Relaxed structures from a DFT study of interstitial Ti at the 30° Shockley partial in Si (Fd-3m)

They can include metastable forms and reference structures, such as a clean host or a free molecule. Learned potentials proposed many of the starting structures, and made any amorphous part.

The defect in the dipole's cell (Si576Ti, net moment 2 μB), relaxed in r2SCAN:
577
Lattice="20.5541 -18.8822 0.9265 19.5229 18.8822 -0.7957 0 0 15.3992" pbc="T T T"
Si 11.994 9.024 -0.315
Si 27.565 9.827 -0.265
Si 16.5 5.888 -0.151
Si 25.381 6.67 -0.179
Si 25.362 9.019 -0.186
Si 14.233 9.808 -0.203
Si 14.258 12.176 -0.182
Si 16.552 3.532 -0.085
Si 23.228 3.533 -0.073
Si 23.17 5.885 -0.128
Si 18.725 6.668 -0.125
Si 18.706 9.024 -0.14
Si 20.93 9.807 -0.136
Si 20.938 12.163 -0.108
Si 23.158 12.949 -0.134
Si 16.5 12.953 -0.118
Si 23.193 15.305 -0.067
Si 21.02 2.742 -0.048
Si 16.557 15.313 -0.046
Si 18.8 16.106 -0.02
Si 12.381 -0.412 0.142
Si 18.915 -0.397 0.082
Si 14.553 0.388 0.07
Si 21.118 0.389 0.061
Si 12.424 -2.779 0.267
Si 25.765 -2.77 0.266
Si 28.09 -6.668 0.41
Si 10.289 -6.034 0.435
Si 10.285 -3.726 0.436
Si 30.327 -5.853 0.514
Si 30.33 -3.467 0.454
Si 8.048 -6.724 0.555
Si 5.877 -2.774 0.67
Si 32.592 -2.718 0.82
Si 5.951 -0.393 0.848
Si 3.786 0.408 0.939
Si 39.549 -0.408 1.063
Si 37.359 0.4 1.112
Si 32.799 -0.365 1.231
Si 4.066 2.763 1.162
Si 6.335 3.527 1.244
Si 6.379 5.891 1.321
Si 33.147 3.634 1.424
Si 33.147 5.968 1.479
Si 8.629 6.643 1.521
Si 28.688 6.728 1.627
Si 28.686 9.066 1.636
Si 10.879 9.831 1.585
Si 9.186 -0.625 1.717
Si 10.952 2.692 1.681
Si 30.94 2.957 1.701
Si 13.138 5.876 1.682
Si 26.502 5.885 1.732
Si 15.357 9.03 1.736
Si 24.253 9.799 1.748
Si 13.176 3.514 1.764
Si 26.551 3.528 1.787
Si 19.842 5.881 1.809
Si 15.368 6.667 1.758
Si 22.059 6.664 1.799
Si 22.037 9.017 1.785
Si 17.589 9.809 1.782
Si 24.254 12.148 1.773
Si 17.606 12.169 1.81
Si 19.836 12.953 1.827
Si 28.814 -0.418 1.923
Si 17.681 2.744 1.863
Si 24.346 2.746 1.852
Si 19.898 3.527 1.867
Si 19.886 15.31 1.898
Si 22.112 16.106 1.881
Si 15.599 -0.4 2.043
Si 22.26 -0.404 1.982
Si 11.247 0.366 2.038
Si 17.803 0.392 2.005
Si 24.459 0.395 1.958
Si 17.971 -16.114 2.092
Si 20.196 -15.318 2.076
Si 20.244 -12.961 2.15
Si 20.181 -3.535 2.116
Si 15.728 -2.754 2.13
Si 22.399 -2.755 2.123
Si 22.474 -12.178 2.168
Si 15.835 -12.145 2.201
Si 15.829 -9.799 2.229
Si 22.491 -9.819 2.199
Si 18.045 -9.021 2.193
Si 24.724 -9.041 2.248
Si 18.02 -6.669 2.181
Si 24.715 -6.679 2.227
Si 13.573 -5.905 2.243
Si 20.237 -5.889 2.173
Si 13.53 -3.552 2.193
Si 26.916 -3.531 2.231
Si 11.389 -9.063 2.348
Si 26.949 -5.894 2.31
Si 9.17 -2.885 2.328
Si 29.15 -2.724 2.319
Si 30.888 0.644 2.286
Si 29.203 -9.858 2.407
Si 11.377 -6.725 2.371
Si 31.451 -6.671 2.471
Si 6.942 -5.956 2.5
Si 6.961 -3.618 2.546
Si 33.697 -5.906 2.658
Si 33.741 -3.539 2.73
Si 7.255 0.364 2.697
Si 36.007 -2.772 2.81
Si 2.715 -0.407 2.857
Si 0.524 0.399 2.908
Si 36.266 -0.413 3.021
Si 34.1 0.405 3.104
Si 7.48 2.704 3.152
Si 34.206 2.781 3.305
Si 32.032 6.721 3.424
Si 9.751 3.43 3.538
Si 9.755 5.821 3.48
Si 11.994 9.024 3.537
Si 29.775 3.725 3.578
Si 29.791 6.033 3.552
Si 11.991 6.644 3.581
Si 14.23 9.814 3.649
Si 27.579 9.814 3.589
Si 14.32 2.734 3.729
Si 27.646 2.763 3.717
Si 16.495 5.883 3.7
Si 23.179 5.882 3.721
Si 18.72 6.665 3.726
Si 25.391 6.669 3.666
Si 18.706 9.023 3.709
Si 25.368 9.021 3.66
Si 20.93 9.808 3.713
Si 14.251 12.184 3.672
Si 20.944 12.165 3.74
Si 16.493 12.956 3.737
Si 23.167 12.951 3.714
Si 27.705 0.4 3.824
Si 21.025 2.742 3.802
Si 16.545 3.525 3.768
Si 23.233 3.528 3.777
Si 16.544 15.316 3.812
Si 23.214 15.308 3.777
Si 18.784 16.107 3.835
Si 18.953 -0.396 3.923
Si 25.531 -0.403 3.91
Si 21.156 0.389 3.904
Si 21.278 -16.116 3.994
Si 16.894 -15.309 4.041
Si 23.521 -15.323 4.021
Si 19.059 -2.75 4.031
Si 12.228 -0.429 4.048
Si 14.441 0.385 3.95
Si 16.923 -12.953 4.109
Si 23.578 -12.964 4.096
Si 19.142 -12.169 4.084
Si 19.15 -9.813 4.115
Si 21.374 -9.032 4.12
Si 21.355 -6.676 4.106
Si 16.906 -5.891 4.107
Si 23.581 -5.899 4.136
Si 16.851 -3.539 4.055
Si 23.53 -3.543 4.07
Si 12.417 -2.775 4.124
Si 25.751 -2.749 4.112
Si 25.821 -12.19 4.163
Si 12.511 -9.83 4.245
Si 25.847 -9.823 4.187
Si 14.717 -9.026 4.164
Si 14.696 -6.678 4.157
Si 28.088 -9.046 4.305
Si 28.096 -6.669 4.26
Si 10.245 -5.914 4.293
Si 10.226 -3.554 4.3
Si 30.353 -3.474 4.3
Si 8.045 -6.722 4.408
Si 30.336 -5.858 4.362
Si 5.918 -2.793 4.513
Si 6.131 -0.431 4.636
Si 32.629 -2.74 4.655
Si 3.923 0.391 4.742
Si 30.919 0.614 4.752
Si 39.481 -0.406 4.947
Si 32.976 -0.405 5.004
Si 37.284 0.399 5.009
Si 4.087 2.754 5.001
Si 6.349 3.517 5.077
Si 6.388 5.885 5.162
Si 33.135 3.619 5.252
Si 33.143 5.956 5.325
Si 30.935 2.869 5.395
Si 8.634 6.642 5.367
Si 10.878 9.833 5.437
Si 10.925 2.678 5.546
Si 13.129 5.865 5.536
Si 28.695 6.724 5.513
Si 28.688 9.061 5.507
Si 13.161 3.498 5.618
Si 26.537 3.546 5.64
Si 26.499 5.898 5.59
Si 15.361 6.66 5.608
Si 22.06 6.664 5.645
Si 15.355 9.024 5.583
Si 22.037 9.016 5.633
Si 17.588 9.805 5.63
Si 24.253 9.796 5.596
Si 24.249 12.145 5.626
Si 28.97 -0.368 5.692
Si 17.685 2.745 5.71
Si 24.342 2.744 5.711
Si 19.9 3.528 5.716
Si 19.844 5.882 5.657
Si 17.609 12.165 5.656
Si 19.839 12.953 5.672
Si 19.892 15.31 5.739
Si 22.12 16.107 5.72
Si 15.632 -0.401 5.849
Si 17.827 0.393 5.827
Si 24.449 0.391 5.831
Si 20.186 -15.319 5.933
Si 22.252 -0.403 5.855
Si 17.957 -16.115 5.953
Si 20.239 -12.961 6.003
Si 15.83 -12.152 6.048
Si 22.469 -12.174 6.021
Si 22.49 -9.815 6.049
Si 18.042 -9.024 6.044
Si 18.017 -6.672 6.035
Si 20.235 -5.891 6.025
Si 13.536 -3.556 6.042
Si 20.179 -3.536 5.968
Si 15.733 -2.754 5.972
Si 22.396 -2.755 5.975
Si 11.091 0.347 5.989
Si 15.826 -9.804 6.08
Si 24.724 -9.036 6.099
Si 24.718 -6.673 6.076
Si 13.578 -5.908 6.086
Si 26.92 -3.516 6.069
Si 29.157 -2.698 6.139
Si 11.389 -9.066 6.174
Si 11.38 -6.729 6.172
Si 26.953 -5.884 6.153
Si 29.204 -9.859 6.255
Si 31.448 -6.668 6.326
Si 9.144 -2.874 6.306
Si 6.936 -5.96 6.356
Si 6.943 -3.622 6.425
Si 33.69 -5.9 6.519
Si 33.731 -3.53 6.602
Si 7.091 0.393 6.65
Si 35.992 -2.765 6.674
Si 2.772 -0.405 6.652
Si 0.577 0.399 6.714
Si 36.145 -0.4 6.924
Si 9.142 -0.622 6.961
Si 33.936 0.424 7.027
Si 7.451 2.722 7.022
Si 34.159 2.784 7.162
Si 9.748 5.826 7.333
Si 32.031 6.718 7.272
Si 9.735 3.439 7.394
Si 29.848 3.546 7.401
Si 29.832 5.907 7.391
Si 11.987 6.643 7.432
Si 11.995 9.021 7.385
Si 27.568 9.822 7.438
Si 16.5 5.888 7.548
Si 25.382 6.672 7.519
Si 25.362 9.021 7.512
Si 14.233 9.808 7.497
Si 14.259 12.176 7.517
Si 27.843 0.421 7.634
Si 14.333 2.734 7.576
Si 27.658 2.766 7.557
Si 16.552 3.532 7.616
Si 23.227 3.531 7.629
Si 23.172 5.883 7.572
Si 18.725 6.668 7.575
Si 18.706 9.025 7.559
Si 20.93 9.808 7.562
Si 20.938 12.164 7.591
Si 23.157 12.95 7.564
Si 16.5 12.952 7.581
Si 23.192 15.306 7.631
Si 25.633 -0.397 7.733
Si 21.02 2.741 7.654
Si 16.558 15.312 7.655
Si 18.8 16.106 7.68
Si 21.294 -16.116 7.835
Si 12.38 -0.412 7.842
Si 18.917 -0.398 7.782
Si 14.552 0.388 7.77
Si 21.122 0.387 7.76
Si 16.864 -15.316 7.896
Si 23.534 -15.325 7.86
Si 23.584 -12.965 7.939
Si 19.135 -12.173 7.936
Si 16.844 -3.537 7.906
Si 23.536 -3.537 7.917
Si 19.052 -2.751 7.881
Si 16.912 -12.958 7.961
Si 25.827 -12.196 8.007
Si 19.149 -9.816 7.965
Si 25.848 -9.827 8.033
Si 14.71 -9.032 8.015
Si 21.373 -9.032 7.971
Si 14.685 -6.682 8.009
Si 21.358 -6.675 7.956
Si 16.896 -5.891 7.959
Si 23.585 -5.895 7.985
Si 12.424 -2.779 7.967
Si 25.761 -2.747 7.957
Si 12.496 -9.817 8.094
Si 28.09 -6.664 8.108
Si 10.289 -6.035 8.135
Si 10.285 -3.726 8.136
Si 28.087 -9.045 8.152
Si 30.324 -5.84 8.209
Si 30.327 -3.447 8.151
Si 8.049 -6.727 8.256
Si 5.876 -2.773 8.369
Si 32.596 -2.716 8.526
Si 5.95 -0.392 8.546
Si 3.785 0.409 8.636
Si 39.546 -0.408 8.761
Si 37.355 0.398 8.812
Si 4.067 2.763 8.861
Si 6.335 3.527 8.943
Si 32.81 -0.373 8.97
Si 6.379 5.892 9.02
Si 33.118 3.609 9.132
Si 33.138 5.947 9.177
Si 8.629 6.644 9.22
Si 28.703 6.711 9.315
Si 28.692 9.052 9.334
Si 10.878 9.834 9.281
Si 9.185 -0.624 9.416
Si 10.952 2.692 9.381
Si 30.911 2.874 9.373
Si 13.138 5.875 9.382
Si 26.504 5.901 9.433
Si 15.357 9.03 9.435
Si 24.252 9.802 9.445
Si 13.176 3.513 9.464
Si 26.549 3.55 9.485
Si 19.843 5.882 9.508
Si 15.368 6.667 9.458
Si 22.059 6.667 9.496
Si 22.037 9.02 9.483
Si 17.589 9.809 9.481
Si 17.606 12.169 9.509
Si 24.253 12.15 9.471
Si 19.836 12.953 9.526
Si 28.827 -0.381 9.643
Si 24.477 0.393 9.639
Si 17.682 2.744 9.563
Si 24.352 2.747 9.553
Si 19.899 3.527 9.568
Si 19.886 15.31 9.597
Si 22.112 16.106 9.58
Si 15.598 -0.401 9.742
Si 22.272 -0.4 9.677
Si 11.246 0.366 9.738
Si 17.803 0.392 9.703
Si 17.971 -16.116 9.788
Si 20.196 -15.32 9.773
Si 20.243 -12.962 9.849
Si 20.182 -3.535 9.815
Si 15.729 -2.754 9.83
Si 22.399 -2.753 9.821
Si 15.826 -12.156 9.902
Si 22.473 -12.179 9.867
Si 15.825 -9.807 9.928
Si 22.49 -9.82 9.898
Si 18.041 -9.025 9.892
Si 24.723 -9.042 9.947
Si 18.019 -6.672 9.881
Si 24.712 -6.68 9.926
Si 13.573 -5.905 9.943
Si 20.237 -5.89 9.872
Si 13.53 -3.552 9.893
Si 26.904 -3.53 9.923
Si 11.389 -9.064 10.048
Si 26.943 -5.893 10.006
Si 9.17 -2.884 10.027
Si 29.126 -2.707 10.01
Si 30.885 0.614 9.964
Si 29.203 -9.856 10.105
Si 11.377 -6.726 10.071
Si 31.451 -6.666 10.165
Si 6.941 -5.954 10.197
Si 6.96 -3.616 10.244
Si 33.699 -5.908 10.359
Si 33.742 -3.543 10.432
Si 7.254 0.364 10.396
Si 36.01 -2.774 10.513
Si 2.716 -0.407 10.555
Si 0.525 0.399 10.605
Si 36.284 -0.419 10.731
Si 34.12 0.387 10.815
Si 7.479 2.704 10.851
Si 34.216 2.763 10.998
Si 32.031 6.716 11.12
Si 9.75 3.43 11.237
Si 9.755 5.822 11.179
Si 11.994 9.026 11.234
Si 29.795 3.7 11.276
Si 29.796 6.013 11.25
Si 11.99 6.645 11.28
Si 14.231 9.813 11.349
Si 27.58 9.817 11.28
Si 14.32 2.734 11.429
Si 27.649 2.774 11.411
Si 16.495 5.884 11.399
Si 23.18 5.888 11.417
Si 18.721 6.666 11.425
Si 25.39 6.682 11.363
Si 18.706 9.023 11.408
Si 25.366 9.03 11.359
Si 20.93 9.808 11.412
Si 14.252 12.183 11.373
Si 20.944 12.165 11.439
Si 16.494 12.954 11.437
Si 23.167 12.951 11.413
Si 27.686 0.413 11.528
Si 21.031 2.745 11.502
Si 16.545 3.526 11.467
Si 23.239 3.536 11.475
Si 16.547 15.314 11.513
Si 23.214 15.308 11.477
Si 18.787 16.106 11.536
Si 18.954 -0.395 11.619
Si 25.521 -0.402 11.609
Si 14.441 0.385 11.65
Si 21.156 0.391 11.596
Si 21.28 -16.116 11.691
Si 16.896 -15.312 11.735
Si 23.521 -15.323 11.719
Si 19.06 -2.749 11.729
Si 12.228 -0.429 11.747
Si 16.923 -12.956 11.807
Si 23.578 -12.964 11.795
Si 19.142 -12.171 11.783
Si 19.149 -9.814 11.813
Si 21.373 -9.033 11.819
Si 21.354 -6.677 11.806
Si 16.906 -5.891 11.806
Si 23.58 -5.899 11.835
Si 16.852 -3.539 11.754
Si 23.528 -3.543 11.769
Si 12.417 -2.774 11.823
Si 25.748 -2.749 11.811
Si 25.821 -12.191 11.862
Si 12.511 -9.834 11.943
Si 25.846 -9.823 11.885
Si 14.716 -9.028 11.863
Si 14.696 -6.679 11.856
Si 28.086 -9.045 12.002
Si 28.094 -6.666 11.956
Si 10.246 -5.912 11.991
Si 10.226 -3.552 11.999
Si 30.342 -3.466 11.991
Si 8.046 -6.721 12.104
Si 30.335 -5.854 12.055
Si 5.918 -2.792 12.212
Si 6.13 -0.431 12.335
Si 32.625 -2.741 12.353
Si 3.922 0.391 12.442
Si 30.917 0.585 12.46
Si 39.493 -0.407 12.65
Si 32.988 -0.41 12.714
Si 37.301 0.398 12.711
Si 4.085 2.754 12.7
Si 6.348 3.517 12.777
Si 33.161 3.61 12.947
Si 6.387 5.885 12.861
Si 33.149 5.949 13.016
Si 30.966 2.864 13.108
Si 8.633 6.643 13.065
Si 10.878 9.835 13.134
Si 10.924 2.679 13.246
Si 13.128 5.866 13.235
Si 28.686 6.739 13.189
Si 28.687 9.073 13.201
Si 28.948 -0.436 13.349
Si 13.16 3.499 13.317
Si 26.553 3.56 13.331
Si 26.495 5.909 13.286
Si 15.362 6.66 13.308
Si 22.061 6.666 13.343
Si 15.356 9.023 13.283
Si 22.036 9.018 13.333
Si 17.589 9.805 13.33
Si 24.252 9.797 13.297
Si 24.249 12.146 13.327
Si 17.686 2.746 13.409
Si 24.353 2.757 13.41
Si 19.902 3.529 13.414
Si 19.845 5.883 13.355
Si 17.61 12.165 13.356
Si 19.84 12.952 13.373
Si 19.893 15.309 13.44
Si 22.122 16.107 13.421
Si 15.633 -0.4 13.548
Si 17.828 0.394 13.525
Si 24.428 0.405 13.514
Si 17.963 -16.115 13.647
Si 20.189 -15.319 13.631
Si 22.238 -0.401 13.551
Si 20.239 -12.961 13.701
Si 15.833 -12.153 13.746
Si 22.469 -12.176 13.72
Si 22.489 -9.817 13.748
Si 18.043 -9.024 13.743
Si 18.018 -6.671 13.734
Si 20.235 -5.89 13.725
Si 13.537 -3.554 13.741
Si 20.179 -3.535 13.668
Si 15.734 -2.754 13.671
Si 22.396 -2.753 13.675
Si 11.091 0.347 13.688
Si 15.827 -9.804 13.778
Si 24.722 -9.04 13.798
Si 24.715 -6.678 13.775
Si 13.579 -5.906 13.784
Si 26.911 -3.531 13.767
Si 29.15 -2.736 13.848
Si 11.391 -9.063 13.87
Si 11.381 -6.727 13.871
Si 26.949 -5.894 13.855
Si 29.204 -9.857 13.954
Si 31.447 -6.666 14.022
Si 9.144 -2.874 14.005
Si 6.936 -5.959 14.053
Si 6.943 -3.622 14.124
Si 33.691 -5.901 14.219
Si 33.73 -3.531 14.298
Si 7.091 0.393 14.35
Si 35.992 -2.766 14.372
Si 2.776 -0.406 14.354
Si 0.583 0.398 14.417
Si 36.159 -0.402 14.623
Si 9.142 -0.621 14.661
Si 33.954 0.432 14.715
Si 7.45 2.722 14.722
Si 34.178 2.789 14.86
Si 9.748 5.827 15.033
Si 32.052 6.728 14.964
Si 9.734 3.439 15.094
Si 29.841 3.655 15.106
Si 29.827 5.988 15.087
Si 11.986 6.645 15.131
Ti 30.063 1.156 15.247
Si 27.655 2.764 15.248
Si 27.728 0.368 15.324
Si 14.333 2.735 15.275
Si 25.548 -0.427 15.431
Si 21.293 -16.116 15.536
Si 16.879 -15.313 15.592
Si 23.533 -15.325 15.56
Si 23.584 -12.966 15.639
Si 19.138 -12.171 15.635
Si 16.844 -3.536 15.606
Si 23.532 -3.542 15.618
Si 19.053 -2.75 15.581
Si 16.917 -12.955 15.659
Si 25.826 -12.197 15.707
Si 19.15 -9.814 15.664
Si 25.848 -9.828 15.733
Si 14.714 -9.027 15.713
Si 21.374 -9.033 15.671
Si 14.686 -6.678 15.708
Si 21.358 -6.676 15.656
Si 16.898 -5.889 15.658
Si 23.585 -5.899 15.685
Si 12.499 -9.808 15.791
Si 28.087 -9.047 15.853
